Relaxed structures: Fm-3m NbC(100) on Fm-3m Au(100)

8 cells of NbC(100) on 9 of Au(100), with [010] along [011]; the film is strained by −2.5% and −2.5% in the plane and +0.8% along its normal. The learned potential PET-MAD placed the film on the substrate, for up to three pairs of terminations. DFT then relaxed up to 6 Å on each side of the interface, with the rest of the substrate held and the rest of the film rigid, and the same atoms of each slab alone.

The interface (54 Au, 48 C and 48 Nb atoms), relaxed in r2SCAN+rVV10:
150
Lattice="8.722 0 0 0 8.722 0 0 0 38.4" pbc="T T F"
Au 1.456 1.448 7.115
Au 4.364 1.448 7.115
Au 7.271 1.448 7.115
Au 1.456 4.355 7.115
Au 4.364 4.355 7.115
Au 7.271 4.355 7.115
Au 1.456 7.262 7.115
Au 4.364 7.262 7.115
Au 7.271 7.262 7.115
Au 0.001 2.9 9.152
Au 2.908 2.9 9.152
Au 5.816 2.9 9.152
Au 0.001 5.807 9.152
Au 2.908 5.807 9.152
Au 5.816 5.807 9.152
Au 0.001 8.715 9.152
Au 2.908 8.715 9.152
Au 5.816 8.715 9.152
Au 1.46 1.457 11.219
Au 4.368 1.457 11.219
Au 7.275 1.457 11.219
Au 1.46 4.364 11.219
Au 4.368 4.364 11.219
Au 7.275 4.364 11.219
Au 1.46 7.271 11.219
Au 4.368 7.271 11.219
Au 7.275 7.271 11.219
Au 0.009 0.003 13.255
Au 2.916 0.006 13.253
Au 5.822 0.004 13.255
Au 0.009 2.912 13.255
Au 2.916 2.908 13.253
Au 5.823 2.911 13.255
Au 0.006 5.819 13.253
Au 2.916 5.818 13.267
Au 5.825 5.819 13.253
Au 7.278 1.456 15.219
Au 1.527 1.456 15.344
Au 4.306 1.457 15.345
Au 1.432 4.332 15.268
Au 4.402 4.332 15.268
Au 7.278 4.429 15.344
Au 7.278 7.208 15.346
Au 1.431 7.303 15.269
Au 4.402 7.303 15.269
Au 2.917 5.816 17.102
Au 5.854 0.033 17.26
Au 8.704 0.032 17.26
Au 5.854 2.882 17.258
Au 8.703 2.881 17.257
Au 2.918 2.989 17.472
Au 0.091 5.817 17.471
Au 5.744 5.817 17.471
Au 2.918 8.641 17.47
C 2.918 3.62 19.713
C 0.728 5.809 19.713
C 5.107 5.809 19.713
C 2.918 7.999 19.713
C 0.741 1.448 19.868
C 5.094 1.448 19.868
Nb 7.279 1.448 19.865
Nb 0.731 3.623 19.929
Nb 5.104 3.623 19.929
C 7.279 3.632 19.867
Nb 2.917 5.809 19.94
Nb 0.731 7.996 19.928
Nb 5.104 7.996 19.928
C 7.279 7.986 19.869
Nb 2.918 1.448 19.956
Nb 7.279 5.809 19.956
Nb 0.738 1.448 22.119
C 2.918 1.448 22.097
Nb 5.097 1.448 22.119
C 7.279 1.448 22.058
C 0.738 3.629 22.073
Nb 2.918 3.635 22.148
C 5.097 3.629 22.073
Nb 7.279 3.629 22.12
Nb 0.744 5.809 22.148
C 2.917 5.809 22.064
Nb 5.091 5.809 22.147
C 7.279 5.809 22.097
C 0.738 7.989 22.073
Nb 2.918 7.983 22.147
C 5.097 7.989 22.073
Nb 7.279 7.988 22.119
Nb 2.917 1.447 24.333
Nb 0.74 3.632 24.324
Nb 5.096 3.632 24.324
Nb 2.917 5.808 24.299
Nb 7.278 5.808 24.333
Nb 0.74 7.988 24.324
Nb 5.096 7.988 24.324
C 0.735 1.448 24.404
C 5.1 1.448 24.404
Nb 7.278 1.448 24.354
C 2.918 3.628 24.385
C 7.279 3.627 24.404
C 0.736 5.809 24.385
C 5.099 5.809 24.385
C 2.918 7.991 24.385
C 7.279 7.992 24.404
Nb 0.738 1.448 26.653
C 2.918 1.448 26.653
Nb 5.098 1.448 26.653
C 7.279 1.448 26.653
C 0.738 3.628 26.653
Nb 2.918 3.628 26.653
C 5.098 3.628 26.653
Nb 7.279 3.628 26.653
Nb 0.738 5.809 26.653
C 2.918 5.809 26.653
Nb 5.098 5.809 26.653
C 7.279 5.809 26.653
C 0.738 7.989 26.653
Nb 2.918 7.989 26.653
C 5.098 7.989 26.653
Nb 7.279 7.989 26.653
C 0.734 1.448 28.921
Nb 2.915 1.448 28.859
C 5.095 1.448 28.921
Nb 7.276 1.448 28.859
Nb 0.734 3.628 28.859
C 2.915 3.628 28.921
Nb 5.095 3.628 28.859
C 7.276 3.628 28.921
C 0.734 5.809 28.921
Nb 2.915 5.809 28.859
C 5.095 5.809 28.921
Nb 7.276 5.809 28.859
Nb 0.734 7.989 28.859
C 2.915 7.989 28.921
Nb 5.095 7.989 28.859
C 7.276 7.989 28.921
Nb 0.736 1.45 31.011
Nb 5.097 1.45 31.011
Nb 2.917 3.63 31.011
Nb 7.278 3.63 31.011
Nb 0.736 5.811 31.011
Nb 5.097 5.811 31.011
Nb 2.917 7.991 31.011
Nb 7.278 7.991 31.011
C 2.917 1.448 31.252
C 7.278 1.448 31.252
C 0.737 3.629 31.252
C 5.098 3.629 31.252
C 2.917 5.809 31.252
C 7.278 5.809 31.252
C 0.737 7.99 31.252
C 5.098 7.99 31.252

The strained slab of Fm-3m NbC(100) alone (48 C and 48 Nb atoms), relaxed in r2SCAN+rVV10:
96
Lattice="8.722 0 0 0 8.722 0 0 0 25.6" pbc="T T F"
C 0.741 1.444 7.065
C 5.102 1.444 7.065
C 2.922 3.624 7.066
C 7.283 3.624 7.065
C 0.741 5.805 7.065
C 5.102 5.805 7.065
C 2.921 7.985 7.065
C 7.283 7.985 7.065
Nb 2.922 1.444 7.275
Nb 7.282 1.444 7.275
Nb 0.741 3.624 7.275
Nb 5.102 3.624 7.275
Nb 2.921 5.805 7.274
Nb 7.282 5.805 7.275
Nb 0.741 7.986 7.275
Nb 5.102 7.986 7.274
Nb 0.741 1.444 9.438
C 2.921 1.444 9.368
Nb 5.102 1.444 9.438
C 7.282 1.444 9.368
C 0.741 3.624 9.368
Nb 2.921 3.624 9.438
C 5.102 3.624 9.368
Nb 7.283 3.624 9.438
Nb 0.741 5.804 9.438
C 2.921 5.805 9.368
Nb 5.102 5.805 9.438
C 7.282 5.805 9.368
C 0.741 7.985 9.368
Nb 2.922 7.985 9.438
C 5.102 7.985 9.368
Nb 7.283 7.985 9.438
Nb 2.922 1.444 11.617
Nb 7.283 1.444 11.617
Nb 0.741 3.624 11.617
Nb 5.102 3.624 11.617
Nb 2.922 5.805 11.617
Nb 7.283 5.805 11.617
Nb 0.741 7.985 11.617
Nb 5.102 7.985 11.617
C 0.741 1.443 11.686
C 5.102 1.444 11.686
C 2.922 3.624 11.686
C 7.282 3.624 11.686
C 0.741 5.804 11.686
C 5.102 5.805 11.686
C 2.922 7.985 11.686
C 7.283 7.985 11.686
Nb 0.741 1.444 13.94
C 2.922 1.444 13.94
Nb 5.102 1.444 13.94
C 7.283 1.444 13.94
C 0.741 3.624 13.94
Nb 2.922 3.624 13.94
C 5.102 3.624 13.94
Nb 7.283 3.624 13.94
Nb 0.741 5.805 13.94
C 2.922 5.805 13.94
Nb 5.102 5.805 13.94
C 7.283 5.805 13.94
C 0.741 7.985 13.94
Nb 2.922 7.985 13.94
C 5.102 7.985 13.94
Nb 7.283 7.985 13.94
Nb 2.918 1.444 16.146
Nb 7.279 1.444 16.146
Nb 0.738 3.624 16.146
Nb 5.099 3.624 16.146
Nb 2.918 5.805 16.146
Nb 7.279 5.805 16.146
Nb 0.738 7.985 16.146
Nb 5.099 7.985 16.146
C 0.738 1.443 16.208
C 5.099 1.443 16.208
C 2.918 3.624 16.208
C 7.279 3.624 16.208
C 0.738 5.804 16.208
C 5.099 5.804 16.208
C 2.918 7.985 16.208
C 7.279 7.985 16.208
Nb 0.74 1.445 18.298
Nb 5.101 1.445 18.298
Nb 2.92 3.626 18.298
Nb 7.281 3.626 18.298
Nb 0.74 5.806 18.298
Nb 5.101 5.806 18.298
Nb 2.92 7.987 18.298
Nb 7.281 7.987 18.298
C 2.921 1.444 18.539
C 7.282 1.444 18.539
C 0.741 3.625 18.539
C 5.102 3.625 18.539
C 2.921 5.805 18.539
C 7.282 5.805 18.539
C 0.741 7.986 18.539
C 5.102 7.986 18.539
